Relaxed structures from a DFT study of an adlayer of atomic Cl on Si-terminated NiSi2(111)

They can include metastable forms and reference structures, such as a clean host or a free molecule. Learned potentials proposed many of the starting structures, and made any amorphous part.

A slab (Cl13Ni36Si72), relaxed in rev-vdW-DF2 with the first 54 atoms held:
121
Lattice="11.5344 0 0 -5.7672 9.9891 0 0 0 27.5" pbc="T T F"
Si 0 2.22 6
Si 3.845 2.22 6
Si 7.69 2.22 6
Si -1.922 5.55 6
Si 1.922 5.55 6
Si 5.767 5.55 6
Si -3.845 8.879 6
Si 0 8.879 6
Si 3.845 8.879 6
Ni 1.922 1.11 6.785
Ni 5.767 1.11 6.785
Ni 9.612 1.11 6.785
Ni 0 4.44 6.785
Ni 3.845 4.44 6.785
Ni 7.69 4.44 6.785
Ni -1.922 7.769 6.785
Ni 1.922 7.769 6.785
Ni 5.767 7.769 6.785
Si 0 0 7.57
Si 3.845 0 7.57
Si 7.69 0 7.57
Si -1.922 3.33 7.57
Si 1.922 3.33 7.57
Si 5.767 3.33 7.57
Si -3.845 6.659 7.57
Si 0 6.659 7.57
Si 3.845 6.659 7.57
Si 1.922 1.11 9.139
Si 5.767 1.11 9.139
Si 9.612 1.11 9.139
Si 0 4.44 9.139
Si 3.845 4.44 9.139
Si 7.69 4.44 9.139
Si -1.922 7.769 9.139
Si 1.922 7.769 9.139
Si 5.767 7.769 9.139
Ni 0 0 9.924
Ni 3.845 0 9.924
Ni 7.69 0 9.924
Ni -1.922 3.33 9.924
Ni 1.922 3.33 9.924
Ni 5.767 3.33 9.924
Ni -3.845 6.659 9.924
Ni 0 6.659 9.924
Ni 3.845 6.659 9.924
Si 0 2.22 10.709
Si 3.845 2.22 10.709
Si 7.69 2.22 10.709
Si -1.922 5.55 10.709
Si 1.922 5.55 10.709
Si 5.767 5.55 10.709
Si -3.845 8.879 10.709
Si 0 8.879 10.709
Si 3.845 8.879 10.709
Si 0.003 0.002 12.27
Si -1.869 3.317 12.27
Si 1.94 3.286 12.261
Si 5.797 3.306 12.292
Si -3.804 6.647 12.29
Si 0.061 6.618 12.282
Si 3.877 6.644 12.285
Si -1.897 9.965 12.293
Si 1.976 9.986 12.285
Ni -1.844 5.524 13.038
Ni 1.972 5.479 13.044
Ni 5.811 5.527 13.016
Ni 0.073 8.839 13.049
Ni -3.858 8.894 13.047
Ni 0.026 2.205 13.076
Ni 3.849 2.184 13.054
Ni 7.77 2.214 13.051
Ni 3.865 8.871 13.074
Si 5.833 1.106 13.735
Si -1.915 7.776 13.733
Si 3.893 4.417 13.912
Si 7.752 4.427 13.86
Si 1.97 7.672 13.885
Si 5.784 7.75 13.904
Si 1.907 1.13 13.999
Si 9.694 1.081 14.008
Si 0.058 4.394 14.015
Si 3.964 2.198 15.42
Si 5.856 5.516 15.365
Si -1.909 5.641 15.386
Si 3.816 8.738 15.447
Si 0.027 8.871 15.439
Si 0.023 2.227 15.511
Si 7.851 2.242 15.47
Si 1.982 5.434 15.45
Si -3.922 8.951 15.47
Ni 5.889 1.123 15.955
Ni -1.976 7.861 15.952
Ni 1.844 7.671 16.147
Ni 4.017 4.39 16.231
Ni 7.769 4.501 16.159
Ni 5.755 7.67 16.22
Ni 9.669 0.889 16.318
Ni 2.1 1.244 16.32
Ni -0.158 4.546 16.335
Si 4.018 0.009 16.876
Si -0.192 6.801 16.931
Si 1.849 9.922 16.902
Si 5.971 3.258 16.969
Si -3.784 6.763 16.988
Si 2.722 3.197 17.612
Si -2.131 4.052 17.622
Si 4.541 6.19 17.564
Si 5.293 9.391 17.58
Cl 2.678 6.991 18.217
Cl 1.16 0.631 18.288
Cl 9.673 2.014 18.278
Cl 0.866 4.058 18.291
Cl -1.545 9.954 18.925
Cl 6.371 2.866 18.965
Cl -0.25 7.035 18.988
Cl -3.62 7.376 18.97
Cl 1.644 9.839 18.957
Cl 5.228 5.762 19.466
Cl 3.258 2.893 19.604
Cl -2.199 4.626 19.627
Cl 4.711 9.077 19.565

A slab (Cl13Ni36Si72), relaxed in rev-vdW-DF2 with the first 54 atoms held:
121
Lattice="11.5344 0 0 -5.7672 9.9891 0 0 0 27.5" pbc="T T F"
Si 0 2.22 6
Si 3.845 2.22 6
Si 7.69 2.22 6
Si -1.922 5.55 6
Si 1.922 5.55 6
Si 5.767 5.55 6
Si -3.845 8.879 6
Si 0 8.879 6
Si 3.845 8.879 6
Ni 1.922 1.11 6.785
Ni 5.767 1.11 6.785
Ni 9.612 1.11 6.785
Ni 0 4.44 6.785
Ni 3.845 4.44 6.785
Ni 7.69 4.44 6.785
Ni -1.922 7.769 6.785
Ni 1.922 7.769 6.785
Ni 5.767 7.769 6.785
Si 0 0 7.57
Si 3.845 0 7.57
Si 7.69 0 7.57
Si -1.922 3.33 7.57
Si 1.922 3.33 7.57
Si 5.767 3.33 7.57
Si -3.845 6.659 7.57
Si 0 6.659 7.57
Si 3.845 6.659 7.57
Si 1.922 1.11 9.139
Si 5.767 1.11 9.139
Si 9.612 1.11 9.139
Si 0 4.44 9.139
Si 3.845 4.44 9.139
Si 7.69 4.44 9.139
Si -1.922 7.769 9.139
Si 1.922 7.769 9.139
Si 5.767 7.769 9.139
Ni 0 0 9.924
Ni 3.845 0 9.924
Ni 7.69 0 9.924
Ni -1.922 3.33 9.924
Ni 1.922 3.33 9.924
Ni 5.767 3.33 9.924
Ni -3.845 6.659 9.924
Ni 0 6.659 9.924
Ni 3.845 6.659 9.924
Si 0 2.22 10.709
Si 3.845 2.22 10.709
Si 7.69 2.22 10.709
Si -1.922 5.55 10.709
Si 1.922 5.55 10.709
Si 5.767 5.55 10.709
Si -3.845 8.879 10.709
Si 0 8.879 10.709
Si 3.845 8.879 10.709
Si 0.016 0.003 12.267
Si -1.895 3.315 12.27
Si 1.925 3.322 12.269
Si 5.793 3.318 12.276
Si 0.027 6.614 12.285
Si 3.88 6.623 12.286
Si -3.81 6.651 12.288
Si -1.905 9.977 12.297
Si 1.96 9.965 12.302
Ni 7.722 2.208 13.039
Ni 5.821 5.518 13.044
Ni 3.894 8.848 13.043
Ni -3.842 8.909 13.036
Ni 0.013 2.225 13.056
Ni 3.837 2.231 13.054
Ni -1.883 5.511 13.055
Ni 1.95 5.515 13.059
Ni 0.029 8.832 13.06
Si 5.761 1.105 13.727
Si -1.93 7.723 13.836
Si 1.902 1.137 13.936
Si 9.664 1.075 13.88
Si 3.907 4.442 13.943
Si 1.97 7.738 13.861
Si 5.8 7.722 13.919
Si 0.046 4.426 14.008
Si 7.762 4.406 13.958
Si 7.696 2.103 15.393
Si 5.974 5.461 15.426
Si 2.084 5.575 15.427
Si 3.923 8.759 15.445
Si -3.849 8.862 15.383
Si 0.017 2.234 15.475
Si 3.805 2.233 15.478
Si -1.864 5.422 15.488
Si -0.025 8.815 15.461
Ni 5.734 1.057 15.941
Ni 9.627 1.015 16.14
Ni -2.002 7.704 16.086
Ni 1.91 7.789 16.124
Ni 1.901 0.984 16.225
Ni 5.895 7.636 16.244
Ni 7.821 4.145 16.323
Ni 0.27 4.509 16.322
Ni 4.008 4.474 16.256
Si 7.626 0.021 16.873
Si -0.094 6.74 16.942
Si -1.855 9.888 16.878
Si 5.758 3.143 16.963
Si 5.667 9.824 17.011
Si 9.213 2.669 17.621
Si 2.258 4.03 17.6
Si 4.6 6.298 17.61
Si -3.743 7.299 17.569
Cl 2.834 7.385 18.169
Cl 1.938 1.989 18.251
Cl -0.661 3.883 18.264
Cl 7.89 5.27 18.292
Cl 4.23 0.036 18.907
Cl 1.558 9.926 18.918
Cl 5.549 2.937 19.011
Cl -0.246 6.946 19.006
Cl 5.287 9.932 19.061
Cl -3.738 8.036 19.509
Cl 2.163 4.654 19.597
Cl 5.137 6.097 19.615
Cl 8.712 2.523 19.658

A slab (Cl14Ni36Si72), relaxed in rev-vdW-DF2 with the first 54 atoms held:
122
Lattice="11.5344 0 0 -5.7672 9.9891 0 0 0 27.5" pbc="T T F"
Si 0 2.22 6
Si 3.845 2.22 6
Si 7.69 2.22 6
Si -1.922 5.55 6
Si 1.922 5.55 6
Si 5.767 5.55 6
Si -3.845 8.879 6
Si 0 8.879 6
Si 3.845 8.879 6
Ni 1.922 1.11 6.785
Ni 5.767 1.11 6.785
Ni 9.612 1.11 6.785
Ni 0 4.44 6.785
Ni 3.845 4.44 6.785
Ni 7.69 4.44 6.785
Ni -1.922 7.769 6.785
Ni 1.922 7.769 6.785
Ni 5.767 7.769 6.785
Si 0 0 7.57
Si 3.845 0 7.57
Si 7.69 0 7.57
Si -1.922 3.33 7.57
Si 1.922 3.33 7.57
Si 5.767 3.33 7.57
Si -3.845 6.659 7.57
Si 0 6.659 7.57
Si 3.845 6.659 7.57
Si 1.922 1.11 9.139
Si 5.767 1.11 9.139
Si 9.612 1.11 9.139
Si 0 4.44 9.139
Si 3.845 4.44 9.139
Si 7.69 4.44 9.139
Si -1.922 7.769 9.139
Si 1.922 7.769 9.139
Si 5.767 7.769 9.139
Ni 0 0 9.924
Ni 3.845 0 9.924
Ni 7.69 0 9.924
Ni -1.922 3.33 9.924
Ni 1.922 3.33 9.924
Ni 5.767 3.33 9.924
Ni -3.845 6.659 9.924
Ni 0 6.659 9.924
Ni 3.845 6.659 9.924
Si 0 2.22 10.709
Si 3.845 2.22 10.709
Si 7.69 2.22 10.709
Si -1.922 5.55 10.709
Si 1.922 5.55 10.709
Si 5.767 5.55 10.709
Si -3.845 8.879 10.709
Si 0 8.879 10.709
Si 3.845 8.879 10.709
Si 11.515 0.011 12.266
Si -1.881 3.328 12.27
Si 1.938 3.296 12.255
Si 5.806 3.315 12.291
Si 0.05 6.601 12.278
Si 3.878 6.642 12.273
Si -3.806 6.664 12.281
Si -1.913 9.964 12.29
Si 1.956 9.961 12.295
Ni 3.851 2.204 13.049
Ni 1.981 5.478 13.046
Ni 5.815 5.546 13.027
Ni -3.882 8.916 13.028
Ni 0.011 2.229 13.077
Ni 7.768 2.204 13.062
Ni -1.866 5.54 13.062
Ni 0.027 8.803 13.051
Ni 3.859 8.857 13.089
Si 5.817 1.08 13.704
Si -1.974 7.782 13.841
Si 3.923 4.435 13.934
Si 7.75 4.417 13.879
Si 1.947 7.668 13.878
Si 9.702 1.063 14
Si 1.9 1.159 13.979
Si 0.048 4.421 14.006
Si 5.784 7.747 13.96
Si 3.958 2.185 15.394
Si 2.038 5.405 15.436
Si 5.929 5.519 15.375
Si -1.962 5.634 15.425
Si -0.04 8.791 15.425
Si -3.954 9.007 15.389
Si 7.835 2.13 15.467
Si 0.02 2.229 15.506
Si 3.823 8.662 15.47
Ni 5.848 1.024 15.912
Ni 1.811 7.629 16.135
Ni -2.084 7.863 16.108
Ni 7.806 4.297 16.181
Ni 9.663 0.819 16.299
Ni 2.106 1.266 16.317
Ni 4.083 4.371 16.262
Ni -0.079 4.548 16.314
Ni 5.813 7.682 16.341
Si 4.008 0.017 16.906
Si 5.916 3.085 16.923
Si 1.817 9.866 16.863
Si -0.249 6.794 16.964
Si 2.787 3.187 17.638
Si -1.884 3.86 17.564
Si 4.533 6.155 17.648
Si -3.765 7.478 17.606
Si 5.276 9.401 17.618
Cl 7.46 5.407 18.111
Cl 2.634 7.011 18.174
Cl 1.127 0.706 18.281
Cl 9.651 1.857 18.285
Cl 0.976 4.131 18.273
Cl 4.274 0.076 18.941
Cl 6.317 2.802 18.949
Cl 1.621 9.812 18.922
Cl -0.302 7.069 19.016
Cl -1.783 4.402 19.64
Cl -3.709 7.925 19.649
Cl 4.665 9.109 19.59
Cl 3.229 2.888 19.661
Cl 4.927 5.818 19.683

A slab (Cl14Ni36Si72), relaxed in rev-vdW-DF2 with the first 54 atoms held:
122
Lattice="11.5344 0 0 -5.7672 9.9891 0 0 0 27.5" pbc="T T F"
Si 0 2.22 6
Si 3.845 2.22 6
Si 7.69 2.22 6
Si -1.922 5.55 6
Si 1.922 5.55 6
Si 5.767 5.55 6
Si -3.845 8.879 6
Si 0 8.879 6
Si 3.845 8.879 6
Ni 1.922 1.11 6.785
Ni 5.767 1.11 6.785
Ni 9.612 1.11 6.785
Ni 0 4.44 6.785
Ni 3.845 4.44 6.785
Ni 7.69 4.44 6.785
Ni -1.922 7.769 6.785
Ni 1.922 7.769 6.785
Ni 5.767 7.769 6.785
Si 0 0 7.57
Si 3.845 0 7.57
Si 7.69 0 7.57
Si -1.922 3.33 7.57
Si 1.922 3.33 7.57
Si 5.767 3.33 7.57
Si -3.845 6.659 7.57
Si 0 6.659 7.57
Si 3.845 6.659 7.57
Si 1.922 1.11 9.139
Si 5.767 1.11 9.139
Si 9.612 1.11 9.139
Si 0 4.44 9.139
Si 3.845 4.44 9.139
Si 7.69 4.44 9.139
Si -1.922 7.769 9.139
Si 1.922 7.769 9.139
Si 5.767 7.769 9.139
Ni 0 0 9.924
Ni 3.845 0 9.924
Ni 7.69 0 9.924
Ni -1.922 3.33 9.924
Ni 1.922 3.33 9.924
Ni 5.767 3.33 9.924
Ni -3.845 6.659 9.924
Ni 0 6.659 9.924
Ni 3.845 6.659 9.924
Si 0 2.22 10.709
Si 3.845 2.22 10.709
Si 7.69 2.22 10.709
Si -1.922 5.55 10.709
Si 1.922 5.55 10.709
Si 5.767 5.55 10.709
Si -3.845 8.879 10.709
Si 0 8.879 10.709
Si 3.845 8.879 10.709
Si 0.025 0.021 12.269
Si 3.865 0.01 12.292
Si 5.792 3.274 12.262
Si 9.618 3.305 12.268
Si 1.908 3.361 12.265
Si -3.818 6.622 12.29
Si 0.024 6.646 12.3
Si 3.886 6.631 12.29
Si 1.984 9.978 12.28
Ni 3.801 2.239 13.007
Ni 5.81 5.46 13.022
Ni 0.056 8.905 13.049
Ni 3.923 8.875 13.04
Ni -0.005 2.248 13.057
Ni 7.723 2.174 13.088
Ni -1.889 5.495 13.083
Ni 1.94 5.563 13.098
Ni -3.841 8.887 13.053
Si -1.888 7.753 13.707
Si 5.811 7.671 13.837
Si 1.877 1.131 13.884
Si 5.737 1.167 13.861
Si 1.984 7.803 13.852
Si 9.659 1.086 13.96
Si 0.068 4.429 14.007
Si 3.863 4.434 13.951
Si 7.757 4.363 13.96
Si 3.7 2.263 15.352
Si 5.911 5.315 15.377
Si 4.013 8.708 15.404
Si -3.804 8.808 15.432
Si 0.023 8.958 15.427
Si 7.743 2.181 15.51
Si -0.011 2.275 15.461
Si -1.8 5.488 15.494
Si 2.085 5.66 15.495
Ni -1.853 7.756 15.919
Ni 1.86 0.998 16.149
Ni 5.595 1.183 16.114
Ni 5.918 7.486 16.095
Ni 1.974 7.921 16.117
Ni 9.691 0.874 16.222
Ni 3.943 4.432 16.334
Ni 0.213 4.578 16.345
Ni 7.966 4.34 16.356
Si 7.488 0.139 16.908
Si -3.636 6.655 16.91
Si 0.027 6.875 16.876
Si 5.85 9.609 16.92
Si -1.937 9.873 16.877
Si 4.987 2.779 17.642
Si 2.178 4.061 17.602
Si 4.616 6.362 17.628
Cl 1.733 2.04 18.214
Cl 6.587 4.091 18.195
Cl 2.957 7.648 18.176
Si 9.087 3.595 18.295
Cl 9.847 1.595 18.375
Cl -0.534 4.407 18.531
Cl -0.002 7.309 18.907
Cl -2.123 9.623 18.917
Cl 7.157 0.283 18.968
Cl -3.293 6.672 18.967
Cl 5.997 9.371 18.993
Cl 2.207 4.811 19.548
Cl 4.583 2.515 19.682
Cl 5.098 6.223 19.679
Cl 8.663 3.635 20.362

A slab (Cl14Ni36Si72), relaxed in rev-vdW-DF2 with the first 54 atoms held:
122
Lattice="11.5344 0 0 -5.7672 9.9891 0 0 0 27.5" pbc="T T F"
Si 0 2.22 6
Si 3.845 2.22 6
Si 7.69 2.22 6
Si -1.922 5.55 6
Si 1.922 5.55 6
Si 5.767 5.55 6
Si -3.845 8.879 6
Si 0 8.879 6
Si 3.845 8.879 6
Ni 1.922 1.11 6.785
Ni 5.767 1.11 6.785
Ni 9.612 1.11 6.785
Ni 0 4.44 6.785
Ni 3.845 4.44 6.785
Ni 7.69 4.44 6.785
Ni -1.922 7.769 6.785
Ni 1.922 7.769 6.785
Ni 5.767 7.769 6.785
Si 0 0 7.57
Si 3.845 0 7.57
Si 7.69 0 7.57
Si -1.922 3.33 7.57
Si 1.922 3.33 7.57
Si 5.767 3.33 7.57
Si -3.845 6.659 7.57
Si 0 6.659 7.57
Si 3.845 6.659 7.57
Si 1.922 1.11 9.139
Si 5.767 1.11 9.139
Si 9.612 1.11 9.139
Si 0 4.44 9.139
Si 3.845 4.44 9.139
Si 7.69 4.44 9.139
Si -1.922 7.769 9.139
Si 1.922 7.769 9.139
Si 5.767 7.769 9.139
Ni 0 0 9.924
Ni 3.845 0 9.924
Ni 7.69 0 9.924
Ni -1.922 3.33 9.924
Ni 1.922 3.33 9.924
Ni 5.767 3.33 9.924
Ni -3.845 6.659 9.924
Ni 0 6.659 9.924
Ni 3.845 6.659 9.924
Si 0 2.22 10.709
Si 3.845 2.22 10.709
Si 7.69 2.22 10.709
Si -1.922 5.55 10.709
Si 1.922 5.55 10.709
Si 5.767 5.55 10.709
Si -3.845 8.879 10.709
Si 0 8.879 10.709
Si 3.845 8.879 10.709
Si -1.879 3.314 12.28
Si 1.952 3.342 12.265
Si 5.795 3.277 12.268
Si -3.822 6.635 12.29
Si 0.025 6.643 12.261
Si 3.869 6.608 12.283
Si 1.943 9.949 12.266
Si -5.753 9.987 12.299
Si -1.916 9.972 12.29
Ni 7.737 2.165 13.044
Ni 5.813 5.461 13.038
Ni 3.846 8.829 13.048
Ni 0.02 8.861 13.034
Ni 0.063 2.242 13.064
Ni 3.856 2.215 13.056
Ni -1.877 5.53 13.052
Ni 1.932 5.557 13.076
Ni -3.844 8.862 13.071
Si 9.686 1.065 13.849
Si 5.753 7.696 13.834
Si 5.782 1.12 13.867
Si 3.816 4.42 13.949
Si 7.767 4.392 13.875
Si -1.9 7.728 13.897
Si 1.976 1.083 13.961
Si 0.046 4.447 14.045
Si 1.894 7.769 13.984
Si 0.155 2.181 15.422
Si 7.835 2.18 15.408
Si 5.795 5.427 15.371
Si 3.811 8.75 15.446
Si -3.933 8.751 15.425
Si -0.109 8.969 15.366
Si 3.801 2.213 15.47
Si -1.856 5.472 15.459
Si 1.879 5.652 15.49
Ni 9.791 1.008 16.09
Ni 5.853 1.208 16.111
Ni 7.687 4.385 16.14
Ni 5.711 7.574 16.117
Ni -1.98 7.752 16.187
Ni 1.936 0.846 16.311
Ni 3.827 4.528 16.255
Ni 1.692 7.931 16.325
Ni 0.077 4.25 16.417
Si 7.841 0.179 16.942
Si 5.683 3.38 16.936
Si 7.673 6.591 16.938
Si 5.687 9.708 16.994
Si -1.25 2.622 17.584
Si 2.135 3.961 17.616
Si 4.456 6.341 17.614
Si -0.239 7.489 17.626
Si -2.458 9.414 17.595
Cl 5.016 0.588 18.116
Cl 8.503 3.647 18.126
Cl 2.066 1.918 18.28
Cl -0.43 5.441 18.259
Cl 2.704 7.425 18.25
Cl 7.942 0.488 19.01
Cl 5.663 3.304 19.029
Cl -3.603 6.416 18.989
Cl 5.46 9.411 19.028
Cl -0.718 2.497 19.607
Cl 2.183 4.557 19.632
Cl 4.967 6.226 19.641
Cl -2.998 9.302 19.61
Cl -0.031 7.993 19.667

A slab (Cl14Ni36Si72), relaxed in rev-vdW-DF2 with the first 54 atoms held:
122
Lattice="11.5344 0 0 -5.7672 9.9891 0 0 0 27.5" pbc="T T F"
Si 0 2.22 6
Si 3.845 2.22 6
Si 7.69 2.22 6
Si -1.922 5.55 6
Si 1.922 5.55 6
Si 5.767 5.55 6
Si -3.845 8.879 6
Si 0 8.879 6
Si 3.845 8.879 6
Ni 1.922 1.11 6.785
Ni 5.767 1.11 6.785
Ni 9.612 1.11 6.785
Ni 0 4.44 6.785
Ni 3.845 4.44 6.785
Ni 7.69 4.44 6.785
Ni -1.922 7.769 6.785
Ni 1.922 7.769 6.785
Ni 5.767 7.769 6.785
Si 0 0 7.57
Si 3.845 0 7.57
Si 7.69 0 7.57
Si -1.922 3.33 7.57
Si 1.922 3.33 7.57
Si 5.767 3.33 7.57
Si -3.845 6.659 7.57
Si 0 6.659 7.57
Si 3.845 6.659 7.57
Si 1.922 1.11 9.139
Si 5.767 1.11 9.139
Si 9.612 1.11 9.139
Si 0 4.44 9.139
Si 3.845 4.44 9.139
Si 7.69 4.44 9.139
Si -1.922 7.769 9.139
Si 1.922 7.769 9.139
Si 5.767 7.769 9.139
Ni 0 0 9.924
Ni 3.845 0 9.924
Ni 7.69 0 9.924
Ni -1.922 3.33 9.924
Ni 1.922 3.33 9.924
Ni 5.767 3.33 9.924
Ni -3.845 6.659 9.924
Ni 0 6.659 9.924
Ni 3.845 6.659 9.924
Si 0 2.22 10.709
Si 3.845 2.22 10.709
Si 7.69 2.22 10.709
Si -1.922 5.55 10.709
Si 1.922 5.55 10.709
Si 5.767 5.55 10.709
Si -3.845 8.879 10.709
Si 0 8.879 10.709
Si 3.845 8.879 10.709
Si 3.858 0.014 12.27
Si -1.9 3.302 12.28
Si 1.963 3.316 12.291
Si 5.827 3.288 12.27
Si -3.813 6.638 12.287
Si 3.893 6.636 12.285
Si 0.035 6.656 12.284
Si -5.752 9.971 12.275
Si 1.922 9.974 12.269
Ni 0.03 2.183 13.032
Ni -1.883 5.536 13.049
Ni -3.819 8.876 13.049
Ni -0.028 8.89 13.04
Ni 3.843 8.874 13.048
Ni 3.914 2.232 13.064
Ni 7.738 2.167 13.088
Ni 1.98 5.549 13.053
Ni 5.829 5.489 13.063
Si 5.774 7.743 13.749
Si 2.019 1.107 13.901
Si 0.04 4.41 13.858
Si 7.738 4.361 13.929
Si -1.921 7.728 13.892
Si 1.885 7.805 13.87
Si 5.806 1.107 14.022
Si 9.676 1.099 13.979
Si 3.876 4.422 13.962
Si 0.19 2.188 15.369
Si -1.899 5.4 15.434
Si 1.935 5.635 15.395
Si -3.848 8.822 15.426
Si -0.167 8.858 15.408
Si 3.755 8.917 15.445
Si 7.837 2.077 15.496
Si 3.936 2.281 15.477
Si 5.751 5.445 15.452
Ni 5.66 7.71 15.951
Ni 0.116 4.402 16.144
Ni 2.095 0.994 16.18
Ni 7.638 4.32 16.204
Ni -2.036 7.569 16.168
Ni 1.772 7.815 16.156
Ni 9.903 1.135 16.338
Ni 3.736 4.571 16.316
Ni 5.844 0.995 16.37
Si 7.455 6.597 16.859
Si -5.607 9.765 16.917
Si -0.048 6.55 16.973
Si 3.74 6.868 16.961
Si 4.029 0.539 17.587
Si 6.337 2.84 17.568
Si -1.015 3.049 17.607
Si 1.828 4.12 17.564
Si 1.365 9.511 17.627
Cl 1.708 2.063 18.114
Cl 8.855 4.282 18.116
Cl -2.159 8.545 18.231
Cl 8.977 0.458 18.279
Cl 4.753 4.11 18.282
Cl 7.124 6.496 18.93
Cl -0.441 6.304 19.014
Cl 3.841 7.194 19.008
Cl -5.359 9.546 18.982
Cl 4.053 1.161 19.61
Cl 6.953 2.513 19.555
Cl 2.023 4.669 19.563
Cl 0.871 9.093 19.606
Cl -0.753 2.728 19.687

A slab (Cl15Ni36Si72), relaxed in rev-vdW-DF2 with the first 54 atoms held:
123
Lattice="11.5344 0 0 -5.7672 9.9891 0 0 0 27.5" pbc="T T F"
Si 0 2.22 6
Si 3.845 2.22 6
Si 7.69 2.22 6
Si -1.922 5.55 6
Si 1.922 5.55 6
Si 5.767 5.55 6
Si -3.845 8.879 6
Si 0 8.879 6
Si 3.845 8.879 6
Ni 1.922 1.11 6.785
Ni 5.767 1.11 6.785
Ni 9.612 1.11 6.785
Ni 0 4.44 6.785
Ni 3.845 4.44 6.785
Ni 7.69 4.44 6.785
Ni -1.922 7.769 6.785
Ni 1.922 7.769 6.785
Ni 5.767 7.769 6.785
Si 0 0 7.57
Si 3.845 0 7.57
Si 7.69 0 7.57
Si -1.922 3.33 7.57
Si 1.922 3.33 7.57
Si 5.767 3.33 7.57
Si -3.845 6.659 7.57
Si 0 6.659 7.57
Si 3.845 6.659 7.57
Si 1.922 1.11 9.139
Si 5.767 1.11 9.139
Si 9.612 1.11 9.139
Si 0 4.44 9.139
Si 3.845 4.44 9.139
Si 7.69 4.44 9.139
Si -1.922 7.769 9.139
Si 1.922 7.769 9.139
Si 5.767 7.769 9.139
Ni 0 0 9.924
Ni 3.845 0 9.924
Ni 7.69 0 9.924
Ni -1.922 3.33 9.924
Ni 1.922 3.33 9.924
Ni 5.767 3.33 9.924
Ni -3.845 6.659 9.924
Ni 0 6.659 9.924
Ni 3.845 6.659 9.924
Si 0 2.22 10.709
Si 3.845 2.22 10.709
Si 7.69 2.22 10.709
Si -1.922 5.55 10.709
Si 1.922 5.55 10.709
Si 5.767 5.55 10.709
Si -3.845 8.879 10.709
Si 0 8.879 10.709
Si 3.845 8.879 10.709
Si 3.879 0.016 12.266
Si -1.902 3.301 12.279
Si 1.964 3.317 12.28
Si 5.819 3.288 12.263
Si -3.822 6.644 12.284
Si 3.874 6.642 12.281
Si 0.017 6.656 12.279
Si -5.737 9.974 12.285
Si 1.921 9.963 12.264
Ni 0.033 2.196 13.046
Ni -1.908 5.535 13.046
Ni 1.955 5.545 13.042
Ni 7.731 2.15 13.072
Ni 3.915 2.238 13.068
Ni 5.794 5.489 13.061
Ni -3.782 8.879 13.061
Ni -0.021 8.881 13.07
Ni 3.844 8.881 13.059
Si 5.795 7.75 13.728
Si 2.029 1.111 13.897
Si 7.696 4.347 13.898
Si 0.027 4.425 13.9
Si 1.898 7.81 13.894
Si 5.797 1.095 14.023
Si 9.676 1.11 13.972
Si 3.839 4.441 13.976
Si -1.892 7.715 13.975
Si 0.208 2.214 15.371
Si -1.964 5.376 15.374
Si 5.744 5.474 15.444
Si 1.86 5.673 15.37
Si -3.73 8.838 15.446
Si 3.863 8.935 15.444
Si 7.831 2.082 15.467
Si 3.931 2.347 15.468
Si -0.116 8.828 15.468
Ni 5.805 7.749 15.922
Ni 2.121 1.024 16.188
Ni 7.585 4.312 16.187
Ni 0.036 4.42 16.234
Ni 1.937 7.92 16.185
Ni 9.942 1.126 16.325
Ni 3.701 4.653 16.329
Ni -1.997 7.481 16.328
Ni 5.805 1.092 16.366
Si 7.471 6.574 16.908
Si 3.955 6.892 16.911
Si -5.543 9.778 16.911
Si 3.997 0.575 17.592
Si 6.253 2.916 17.588
Si -0.978 2.955 17.63
Si 1.809 4.279 17.636
Si -0.722 6.032 17.627
Si 1.395 9.775 17.582
Cl 1.683 2.157 18.061
Cl 8.784 4.122 18.06
Cl 1.182 6.975 18.059
Cl 9.032 0.543 18.305
Cl 4.657 4.151 18.31
Cl -2.046 8.561 18.308
Cl 7.155 6.445 18.973
Cl 4.002 7.232 18.975
Cl -5.275 9.571 18.976
Cl 3.951 1.222 19.611
Cl 6.842 2.624 19.604
Cl 0.847 9.407 19.598
Cl -0.768 2.673 19.713
Cl 1.947 4.597 19.721
Cl -1.073 5.989 19.709
